Relaxed point defects in TaMo7Ge8Si8 (P4mm)

Each is one defect in a periodic cell, named by the atoms that it adds and removes. Nearby atoms may have rearranged, and its site needn't be the most stable one. Unless it was free, the lattice is the bulk crystal's, which may come from another functional.

One interstitial H atom (Ge16HMo14Si16Ta2), relaxed in r2SCAN with the lattice free:
49
Lattice="-6.8573 -6.8625 -0.0008 -6.8573 6.8625 -0.0008 6.8563 0 -7.7389" pbc="T T T"
Mo -3.447 -3.423 -5.892
Mo -0.026 -3.416 -5.899
Ta -6.875 0.012 -5.861
Mo -3.447 0.012 -5.899
Ta -0.026 0.012 -5.867
Mo 3.412 0.012 -5.899
Mo -3.447 3.446 -5.892
Mo -0.026 3.44 -5.899
H -5.117 0.012 -5.066
Ge -1.752 -5.121 -4.706
Ge -1.75 -1.719 -4.704
Ge 1.708 -1.706 -4.706
Ge -1.75 1.743 -4.704
Ge 1.708 1.729 -4.706
Ge -1.752 5.145 -4.706
Ge -5.167 -1.861 -4.649
Ge -5.167 1.885 -4.649
Ge -6.895 -3.433 -3.106
Ge -3.431 -3.432 -3.118
Ge -10.306 0.012 -3.126
Ge -6.899 0.012 -3.083
Ge -3.423 0.012 -3.105
Ge -0.02 0.012 -3.097
Ge -6.895 3.456 -3.106
Ge -3.431 3.455 -3.118
Mo -5.153 -5.123 -1.956
Mo -8.603 -1.714 -1.954
Mo -5.152 -1.717 -1.959
Mo -1.744 -1.713 -1.951
Mo -8.603 1.737 -1.954
Mo -5.152 1.741 -1.959
Mo -1.744 1.737 -1.951
Mo -5.153 5.147 -1.956
Si -6.877 -5.133 -0.064
Si -8.591 -3.42 -0.055
Si -5.164 -3.417 -0.057
Si -10.306 -1.704 -0.053
Si -6.876 -1.704 -0.068
Si -3.449 -1.702 -0.054
Si -12.019 0.012 -0.092
Si -8.591 0.012 -0.072
Si -5.162 0.012 -0.069
Si -1.735 0.012 -0.067
Si -10.306 1.727 -0.053
Si -6.876 1.727 -0.068
Si -3.449 1.725 -0.054
Si -8.591 3.443 -0.055
Si -5.164 3.441 -0.057
Si -6.877 5.157 -0.064
